Relaxed structures: F-43m InP(100) on P-3m1 PtS2(0001)

6 cells of InP(100) on 10 of PtS2(0001), with [010] along [1-100]; the film is strained by +4.6% and +0.7% in the plane and −3.1% along its normal. The learned potential PET-MAD placed the film on the substrate, for up to three pairs of terminations. DFT then relaxed up to 6 Å on each side of the interface, with the rest of the substrate held and the rest of the film rigid, and the same atoms of each slab alone.

The interface (48 In, 48 P, 50 Pt and 100 S atoms), relaxed in r2SCAN+rVV10:
246
Lattice="0 6.1594 0 -17.7806 0 0 0 0 60.48" pbc="T T F"
S -16.006 1.02 7.138
S -12.45 1.02 7.138
S -8.894 1.02 7.138
S -5.338 1.02 7.138
S -1.782 1.02 7.138
S -14.229 4.1 7.138
S -10.672 4.1 7.138
S -7.116 4.1 7.138
S -3.56 4.1 7.138
S -0.004 4.1 7.138
Pt -16.007 3.072 8.375
Pt -12.45 3.072 8.375
Pt -8.894 3.072 8.375
Pt -5.338 3.072 8.375
Pt -1.782 3.072 8.375
Pt -14.229 6.152 8.375
Pt -10.672 6.152 8.375
Pt -7.116 6.152 8.375
Pt -3.56 6.152 8.375
Pt -0.004 6.152 8.375
S -14.229 2.048 9.588
S -10.672 2.048 9.588
S -7.116 2.048 9.588
S -3.56 2.048 9.588
S -0.004 2.048 9.588
S -16.007 5.128 9.588
S -12.451 5.128 9.588
S -8.895 5.128 9.588
S -5.338 5.128 9.588
S -1.782 5.128 9.588
S -16.003 1.027 12.221
S -12.446 1.027 12.221
S -8.89 1.027 12.221
S -5.334 1.027 12.221
S -1.778 1.027 12.221
S -14.225 4.106 12.221
S -10.668 4.106 12.221
S -7.112 4.106 12.221
S -3.556 4.106 12.221
S 0 4.106 12.221
Pt -14.225 0 13.446
Pt -10.668 0 13.446
Pt -7.112 0 13.446
Pt -3.556 0 13.446
Pt 0 0 13.446
Pt -16.003 3.08 13.446
Pt -12.446 3.08 13.446
Pt -8.89 3.08 13.446
Pt -5.334 3.08 13.446
Pt -1.778 3.08 13.446
S -14.225 2.053 14.671
S -10.668 2.053 14.671
S -7.112 2.053 14.671
S -3.556 2.053 14.671
S 0 2.053 14.671
S -16.003 5.133 14.671
S -12.446 5.133 14.671
S -8.89 5.133 14.671
S -5.334 5.133 14.671
S -1.778 5.133 14.671
S -16.003 1.027 17.315
S -12.446 1.027 17.315
S -8.89 1.027 17.315
S -5.334 1.027 17.315
S -1.778 1.027 17.315
S -14.225 4.106 17.315
S -10.668 4.106 17.315
S -7.112 4.106 17.315
S -3.556 4.106 17.315
S 0 4.106 17.315
Pt -14.225 0 18.54
Pt -10.668 0 18.54
Pt -7.112 0 18.54
Pt -3.556 0 18.54
Pt 0 0 18.54
Pt -16.003 3.08 18.54
Pt -12.446 3.08 18.54
Pt -8.89 3.08 18.54
Pt -5.334 3.08 18.54
Pt -1.778 3.08 18.54
S -14.225 2.053 19.765
S -10.668 2.053 19.765
S -7.112 2.053 19.765
S -3.556 2.053 19.765
S 0 2.053 19.765
S -16.003 5.133 19.765
S -12.446 5.133 19.765
S -8.89 5.133 19.765
S -5.334 5.133 19.765
S -1.778 5.133 19.765
S -16.003 1.027 22.408
S -12.446 1.027 22.408
S -8.89 1.027 22.408
S -5.334 1.027 22.408
S -1.778 1.027 22.408
S -14.225 4.106 22.408
S -10.668 4.106 22.408
S -7.112 4.106 22.408
S -3.556 4.106 22.408
S 0 4.106 22.408
Pt -14.225 0 23.633
Pt -10.668 0 23.633
Pt -7.112 0 23.633
Pt -3.556 0 23.633
Pt 0 0 23.633
Pt -16.003 3.08 23.633
Pt -12.446 3.08 23.633
Pt -8.89 3.08 23.633
Pt -5.334 3.08 23.633
Pt -1.778 3.08 23.633
S -14.225 2.053 24.858
S -10.668 2.053 24.858
S -7.112 2.053 24.858
S -3.556 2.053 24.858
S 0 2.053 24.858
S -16.003 5.133 24.858
S -12.446 5.133 24.858
S -8.89 5.133 24.858
S -5.334 5.133 24.858
S -1.778 5.133 24.858
S -16.01 1.034 27.506
S -8.902 1.02 27.544
S -5.35 1.035 27.519
S -1.77 1.04 27.491
S -12.424 1.052 27.547
S -17.764 4.094 27.485
S -14.235 4.117 27.515
S -10.656 4.117 27.542
S -7.122 4.096 27.517
S -3.569 4.11 27.498
Pt -17.772 0.008 28.711
Pt -14.237 0.02 28.726
Pt -3.564 0.017 28.714
Pt -16.006 3.084 28.736
Pt -5.336 3.083 28.738
Pt -1.775 3.072 28.71
Pt -7.109 6.158 28.742
Pt -10.666 0.022 28.784
Pt -12.45 3.09 28.756
Pt -8.887 3.067 28.759
S -1.788 5.135 29.908
S -7.099 2.041 29.994
S -0.008 2.039 29.966
S -14.225 2.072 29.988
S -10.681 2.07 30.018
S -3.551 2.073 29.965
S -16.003 5.132 29.966
S -8.869 5.099 29.986
S -5.314 5.145 29.971
S -12.485 5.168 29.975
In -13.516 5.187 32.681
In -7.714 5.225 32.672
In -1.732 5.215 32.688
P -15.205 0.729 33.032
P -6.021 3.531 33.033
P -9.338 0.804 33.083
P -3.402 0.755 33.081
P -11.88 3.462 33.109
P -0.049 3.519 33.05
In -1.72 2.134 34.546
In -13.579 2.115 34.559
In -7.653 2.147 34.552
In -16.527 5.215 34.566
In -10.613 5.218 34.595
In -4.704 5.209 34.577
P -12.102 0.592 36.022
P -6.181 0.603 36.008
P -0.24 0.595 36.002
P -15.05 3.668 36.006
P -9.123 3.678 36.018
P -3.202 3.672 36.004
In -16.54 2.135 37.434
In -10.613 2.135 37.434
In -4.686 2.135 37.434
In -13.577 5.215 37.434
In -7.65 5.215 37.434
In -1.723 5.215 37.434
P -15.058 0.595 38.859
P -9.132 0.595 38.859
P -3.205 0.595 38.859
P -12.095 3.675 38.859
P -6.168 3.675 38.859
P -0.241 3.675 38.859
In -13.577 2.135 40.285
In -7.65 2.135 40.285
In -1.723 2.135 40.285
In -16.54 5.215 40.285
In -10.613 5.215 40.285
In -4.686 5.215 40.285
P -12.095 0.595 41.71
P -6.168 0.595 41.71
P -0.241 0.595 41.71
P -15.058 3.675 41.71
P -9.132 3.675 41.71
P -3.205 3.675 41.71
In -16.54 2.135 43.135
In -10.613 2.135 43.135
In -4.686 2.135 43.135
In -13.577 5.215 43.135
In -7.65 5.215 43.135
In -1.723 5.215 43.135
P -15.058 0.595 44.561
P -9.132 0.595 44.561
P -3.205 0.595 44.561
P -12.095 3.675 44.561
P -6.168 3.675 44.561
P -0.241 3.675 44.561
In -13.577 2.135 45.986
In -7.65 2.135 45.986
In -1.723 2.135 45.986
In -16.54 5.215 45.986
In -10.613 5.215 45.986
In -4.686 5.215 45.986
P -12.095 0.595 47.411
P -6.168 0.595 47.411
P -0.241 0.595 47.411
P -15.058 3.675 47.411
P -9.132 3.675 47.411
P -3.205 3.675 47.411
In -16.54 2.135 48.837
In -10.613 2.135 48.837
In -4.686 2.135 48.837
In -13.577 5.215 48.837
In -7.65 5.215 48.837
In -1.723 5.215 48.837
P -15.066 0.594 50.258
P -9.139 0.594 50.258
P -3.212 0.594 50.258
P -12.084 3.676 50.258
P -6.157 3.676 50.258
P -0.23 3.676 50.258
In -13.578 2.14 51.681
In -7.652 2.14 51.681
In -1.725 2.14 51.681
In -16.546 5.221 51.718
In -10.619 5.221 51.718
In -4.692 5.221 51.718
P -12.284 0.437 53.211
P -6.358 0.437 53.211
P -0.431 0.437 53.211
P -14.869 3.851 53.207
P -8.942 3.851 53.207
P -3.015 3.851 53.207
In -16.536 2.14 53.378
In -10.609 2.14 53.378
In -4.682 2.14 53.378

The strained slab of F-43m InP(100) alone (48 In and 48 P atoms), relaxed in r2SCAN+rVV10:
96
Lattice="0 6.1594 0 -17.7806 0 0 0 0 33.6" pbc="T T F"
In -13.575 5.215 6.503
In -7.648 5.215 6.503
In -1.721 5.215 6.503
P -15.241 0.759 6.702
P -9.314 0.758 6.703
P -3.387 0.759 6.703
P -11.907 3.513 6.703
P -5.981 3.513 6.703
P -0.053 3.513 6.703
In -13.574 2.135 8.208
In -7.647 2.135 8.209
In -1.72 2.136 8.209
In -16.538 5.216 8.245
In -10.611 5.216 8.245
In -4.684 5.216 8.245
P -12.099 0.6 9.674
P -6.172 0.6 9.674
P -0.245 0.6 9.674
P -15.049 3.671 9.673
P -9.123 3.671 9.673
P -3.196 3.672 9.673
In -16.538 2.136 11.096
In -10.611 2.136 11.096
In -4.684 2.136 11.096
In -13.574 5.215 11.096
In -7.647 5.215 11.096
In -1.72 5.215 11.096
P -15.056 0.596 12.522
P -9.129 0.596 12.522
P -3.202 0.596 12.522
P -12.092 3.675 12.522
P -6.165 3.675 12.522
P -0.239 3.675 12.522
In -13.574 2.136 13.947
In -7.647 2.136 13.947
In -1.72 2.136 13.947
In -16.538 5.215 13.947
In -10.611 5.215 13.947
In -4.684 5.215 13.947
P -12.092 0.596 15.372
P -6.165 0.596 15.372
P -0.239 0.596 15.372
P -15.056 3.675 15.372
P -9.129 3.675 15.372
P -3.202 3.675 15.372
In -16.538 2.136 16.798
In -10.611 2.136 16.798
In -4.684 2.136 16.798
In -13.574 5.215 16.798
In -7.647 5.215 16.798
In -1.72 5.215 16.798
P -15.056 0.596 18.223
P -9.129 0.596 18.223
P -3.202 0.596 18.223
P -12.092 3.675 18.223
P -6.165 3.675 18.223
P -0.239 3.675 18.223
In -13.574 2.136 19.648
In -7.647 2.136 19.648
In -1.72 2.136 19.648
In -16.538 5.215 19.648
In -10.611 5.215 19.648
In -4.684 5.215 19.648
P -12.092 0.596 21.074
P -6.165 0.596 21.074
P -0.239 0.596 21.074
P -15.056 3.675 21.074
P -9.129 3.675 21.074
P -3.202 3.675 21.074
In -16.538 2.136 22.499
In -10.611 2.136 22.499
In -4.684 2.136 22.499
In -13.574 5.215 22.499
In -7.647 5.215 22.499
In -1.72 5.215 22.499
P -15.064 0.595 23.921
P -9.137 0.595 23.921
P -3.21 0.595 23.921
P -12.081 3.677 23.921
P -6.154 3.677 23.921
P -0.228 3.677 23.921
In -13.576 2.141 25.343
In -7.649 2.141 25.343
In -1.722 2.141 25.343
In -16.543 5.221 25.381
In -10.616 5.221 25.381
In -4.689 5.221 25.381
P -12.282 0.438 26.873
P -6.355 0.438 26.873
P -0.428 0.438 26.873
P -14.866 3.852 26.869
P -8.939 3.852 26.869
P -3.013 3.852 26.869
In -16.533 2.141 27.041
In -10.606 2.141 27.041
In -4.679 2.141 27.041

The interface (48 In, 48 P, 50 Pt and 100 S atoms), relaxed in r2SCAN+rVV10:
246
Lattice="0 6.1594 0 -17.7806 0 0 0 0 60.48" pbc="T T F"
S -16.006 1.02 6.551
S -12.45 1.02 6.551
S -8.894 1.02 6.551
S -5.338 1.02 6.551
S -1.782 1.02 6.551
S -14.229 4.1 6.551
S -10.672 4.1 6.551
S -7.116 4.1 6.551
S -3.56 4.1 6.551
S -0.004 4.1 6.551
Pt -16.007 3.072 7.787
Pt -12.45 3.072 7.787
Pt -8.894 3.072 7.787
Pt -5.338 3.072 7.787
Pt -1.782 3.072 7.787
Pt -14.229 6.152 7.787
Pt -10.672 6.152 7.787
Pt -7.116 6.152 7.787
Pt -3.56 6.152 7.787
Pt -0.004 6.152 7.787
S -14.229 2.048 9
S -10.672 2.048 9
S -7.116 2.048 9
S -3.56 2.048 9
S -0.004 2.048 9
S -16.007 5.128 9
S -12.451 5.128 9
S -8.895 5.128 9
S -5.338 5.128 9
S -1.782 5.128 9
S -16.003 1.027 11.634
S -12.446 1.027 11.634
S -8.89 1.027 11.634
S -5.334 1.027 11.634
S -1.778 1.027 11.634
S -14.225 4.106 11.634
S -10.668 4.106 11.634
S -7.112 4.106 11.634
S -3.556 4.106 11.634
S 0 4.106 11.634
Pt -14.225 0 12.859
Pt -10.668 0 12.859
Pt -7.112 0 12.859
Pt -3.556 0 12.859
Pt 0 0 12.859
Pt -16.003 3.08 12.859
Pt -12.446 3.08 12.859
Pt -8.89 3.08 12.859
Pt -5.334 3.08 12.859
Pt -1.778 3.08 12.859
S -14.225 2.053 14.084
S -10.668 2.053 14.084
S -7.112 2.053 14.084
S -3.556 2.053 14.084
S 0 2.053 14.084
S -16.003 5.133 14.084
S -12.446 5.133 14.084
S -8.89 5.133 14.084
S -5.334 5.133 14.084
S -1.778 5.133 14.084
S -16.003 1.027 16.727
S -12.446 1.027 16.727
S -8.89 1.027 16.727
S -5.334 1.027 16.727
S -1.778 1.027 16.727
S -14.225 4.106 16.727
S -10.668 4.106 16.727
S -7.112 4.106 16.727
S -3.556 4.106 16.727
S 0 4.106 16.727
Pt -14.225 0 17.952
Pt -10.668 0 17.952
Pt -7.112 0 17.952
Pt -3.556 0 17.952
Pt 0 0 17.952
Pt -16.003 3.08 17.952
Pt -12.446 3.08 17.952
Pt -8.89 3.08 17.952
Pt -5.334 3.08 17.952
Pt -1.778 3.08 17.952
S -14.225 2.053 19.177
S -10.668 2.053 19.177
S -7.112 2.053 19.177
S -3.556 2.053 19.177
S 0 2.053 19.177
S -16.003 5.133 19.177
S -12.446 5.133 19.177
S -8.89 5.133 19.177
S -5.334 5.133 19.177
S -1.778 5.133 19.177
S -16.003 1.027 21.821
S -12.446 1.027 21.821
S -8.89 1.027 21.821
S -5.334 1.027 21.821
S -1.778 1.027 21.821
S -14.225 4.106 21.821
S -10.668 4.106 21.821
S -7.112 4.106 21.821
S -3.556 4.106 21.821
S 0 4.106 21.821
Pt -14.225 0 23.046
Pt -10.668 0 23.046
Pt -7.112 0 23.046
Pt -3.556 0 23.046
Pt 0 0 23.046
Pt -16.003 3.08 23.046
Pt -12.446 3.08 23.046
Pt -8.89 3.08 23.046
Pt -5.334 3.08 23.046
Pt -1.778 3.08 23.046
S -14.225 2.053 24.271
S -10.668 2.053 24.271
S -7.112 2.053 24.271
S -3.556 2.053 24.271
S 0 2.053 24.271
S -16.003 5.133 24.271
S -12.446 5.133 24.271
S -8.89 5.133 24.271
S -5.334 5.133 24.271
S -1.778 5.133 24.271
S -12.432 1.004 26.881
S -5.345 1.03 26.931
S -16.093 1.058 26.89
S -8.874 1.062 26.871
S -14.225 4.106 26.919
S -10.653 4.095 26.908
S -7.103 4.075 26.907
S -1.828 1.07 27.003
S -3.521 4.098 27.018
S -0.028 4.11 26.953
Pt -14.216 0.032 28.114
Pt -10.635 0.006 28.093
Pt -7.136 0.004 28.113
Pt -12.432 3.068 28.14
Pt -8.878 3.079 28.15
Pt -3.553 0.004 28.227
Pt -0.032 0.024 28.168
Pt -5.369 3.045 28.188
Pt -16.024 3.072 28.161
Pt -1.77 3.073 28.271
S -5.367 5.117 29.309
S -16.026 5.181 29.302
S -12.36 5.169 29.337
S -14.219 2.044 29.353
S -10.622 2.025 29.406
S -7.144 2.017 29.419
S -8.88 5.146 29.388
S -3.627 2.007 29.547
S -17.767 2.058 29.468
S -1.706 5.11 29.544
P -11.876 5.427 31.277
P -5.268 4.841 31.356
P -15.951 5.41 31.425
In -4.356 0.972 32.15
In -0.62 4.652 32.116
In -9.643 1.646 32.185
In -7.569 3.801 32.181
In -15.359 1.642 32.383
In -13.508 3.834 32.458
P -17.477 2.679 33.542
P -8.61 5.777 33.538
P -2.53 5.799 33.493
P -5.634 2.614 33.631
P -11.51 2.636 33.661
P -14.52 5.753 33.895
In -1.12 1.139 35.046
In -10.049 4.226 35.039
In -4.058 4.195 34.996
In -7.093 1.043 35.066
In -12.917 1.116 35.131
In -16.032 4.144 35.126
P -14.471 2.646 36.506
P -8.544 2.646 36.506
P -2.617 2.646 36.506
P -17.434 5.726 36.506
P -11.507 5.726 36.506
P -5.58 5.726 36.506
In -15.952 1.106 37.931
In -10.025 1.106 37.931
In -4.099 1.106 37.931
In -12.989 4.186 37.931
In -7.062 4.186 37.931
In -1.135 4.186 37.931
P -17.434 2.646 39.356
P -11.507 2.646 39.356
P -5.58 2.646 39.356
P -14.471 5.726 39.356
P -8.544 5.726 39.356
P -2.617 5.726 39.356
In -12.989 1.106 40.782
In -7.062 1.106 40.782
In -1.135 1.106 40.782
In -15.952 4.186 40.782
In -10.025 4.186 40.782
In -4.099 4.186 40.782
P -14.471 2.646 42.207
P -8.544 2.646 42.207
P -2.617 2.646 42.207
P -17.434 5.726 42.207
P -11.507 5.726 42.207
P -5.58 5.726 42.207
In -15.952 1.106 43.632
In -10.025 1.106 43.632
In -4.099 1.106 43.632
In -12.989 4.186 43.632
In -7.062 4.186 43.632
In -1.135 4.186 43.632
P -17.434 2.646 45.058
P -11.507 2.646 45.058
P -5.58 2.646 45.058
P -14.471 5.726 45.058
P -8.544 5.726 45.058
P -2.617 5.726 45.058
In -12.989 1.106 46.483
In -7.062 1.106 46.483
In -1.135 1.106 46.483
In -15.952 4.186 46.483
In -10.025 4.186 46.483
In -4.099 4.186 46.483
P -14.471 2.646 47.908
P -8.544 2.646 47.908
P -2.617 2.646 47.908
P -17.434 5.726 47.908
P -11.507 5.726 47.908
P -5.58 5.726 47.908
In -15.971 1.085 49.332
In -10.044 1.085 49.332
In -4.117 1.085 49.332
In -12.977 4.213 49.326
In -7.05 4.213 49.326
In -1.123 4.213 49.326
P -17.433 2.657 50.763
P -11.506 2.657 50.763
P -5.579 2.657 50.763
P -14.461 5.734 50.8
P -8.534 5.734 50.8
P -2.607 5.734 50.8
In -13.339 1.486 52.12
In -7.412 1.486 52.12
In -1.485 1.486 52.12
In -15.584 3.831 52.119
In -9.657 3.831 52.119
In -3.73 3.831 52.119
P -14.522 2.602 53.927
P -8.595 2.602 53.927
P -2.669 2.602 53.927

The strained slab of F-43m InP(100) alone (48 In and 48 P atoms), relaxed in r2SCAN+rVV10:
96
Lattice="0 6.1594 0 -17.7806 0 0 0 0 38.4" pbc="T T F"
P -5.419 5.577 7.49
P -12.17 5.808 7.634
P -15.801 5.769 8.81
In -15.187 2.089 9.054
In -12.97 3.978 9.118
In -4.513 0.82 9.238
In -10.614 0.461 9.293
In -6.711 4.575 9.282
In -0.301 4.997 9.778
P -11.419 2.539 10.61
P -17.366 2.694 10.563
P -5.602 2.667 10.629
P -14.512 5.518 10.621
P -8.592 5.689 10.612
P -2.562 5.87 10.588
In -13.048 1.117 12.005
In -4.038 4.223 12.033
In -7.122 1.119 12.063
In -1.094 1.231 12.071
In -10.055 4.138 12.068
In -15.984 4.149 12.164
P -14.488 2.655 13.501
P -8.561 2.655 13.501
P -2.634 2.655 13.501
P -17.451 5.735 13.501
P -11.524 5.735 13.501
P -5.598 5.735 13.501
In -15.97 1.115 14.926
In -10.043 1.115 14.926
In -4.116 1.115 14.926
In -13.006 4.195 14.926
In -7.079 4.195 14.926
In -1.153 4.195 14.926
P -17.451 2.655 16.352
P -11.524 2.655 16.352
P -5.598 2.655 16.352
P -14.488 5.735 16.352
P -8.561 5.735 16.352
P -2.634 5.735 16.352
In -13.006 1.115 17.777
In -7.079 1.115 17.777
In -1.153 1.115 17.777
In -15.97 4.195 17.777
In -10.043 4.195 17.777
In -4.116 4.195 17.777
P -14.488 2.655 19.202
P -8.561 2.655 19.202
P -2.634 2.655 19.202
P -17.451 5.735 19.202
P -11.524 5.735 19.202
P -5.598 5.735 19.202
In -15.97 1.115 20.628
In -10.043 1.115 20.628
In -4.116 1.115 20.628
In -13.006 4.195 20.628
In -7.079 4.195 20.628
In -1.153 4.195 20.628
P -17.451 2.655 22.053
P -11.524 2.655 22.053
P -5.598 2.655 22.053
P -14.488 5.735 22.053
P -8.561 5.735 22.053
P -2.634 5.735 22.053
In -13.006 1.115 23.478
In -7.079 1.115 23.478
In -1.153 1.115 23.478
In -15.97 4.195 23.478
In -10.043 4.195 23.478
In -4.116 4.195 23.478
P -14.488 2.655 24.904
P -8.561 2.655 24.904
P -2.634 2.655 24.904
P -17.451 5.735 24.904
P -11.524 5.735 24.904
P -5.598 5.735 24.904
In -15.988 1.094 26.327
In -10.061 1.094 26.327
In -4.134 1.094 26.327
In -12.994 4.222 26.321
In -7.067 4.222 26.321
In -1.14 4.222 26.321
P -17.45 2.666 27.758
P -11.523 2.666 27.758
P -5.596 2.666 27.758
P -14.478 5.743 27.795
P -8.552 5.743 27.795
P -2.625 5.743 27.795
In -13.357 1.494 29.116
In -7.43 1.494 29.116
In -1.503 1.494 29.116
In -15.601 3.84 29.114
In -9.674 3.84 29.114
In -3.747 3.84 29.114
P -14.54 2.611 30.922
P -8.613 2.611 30.922
P -2.686 2.611 30.922
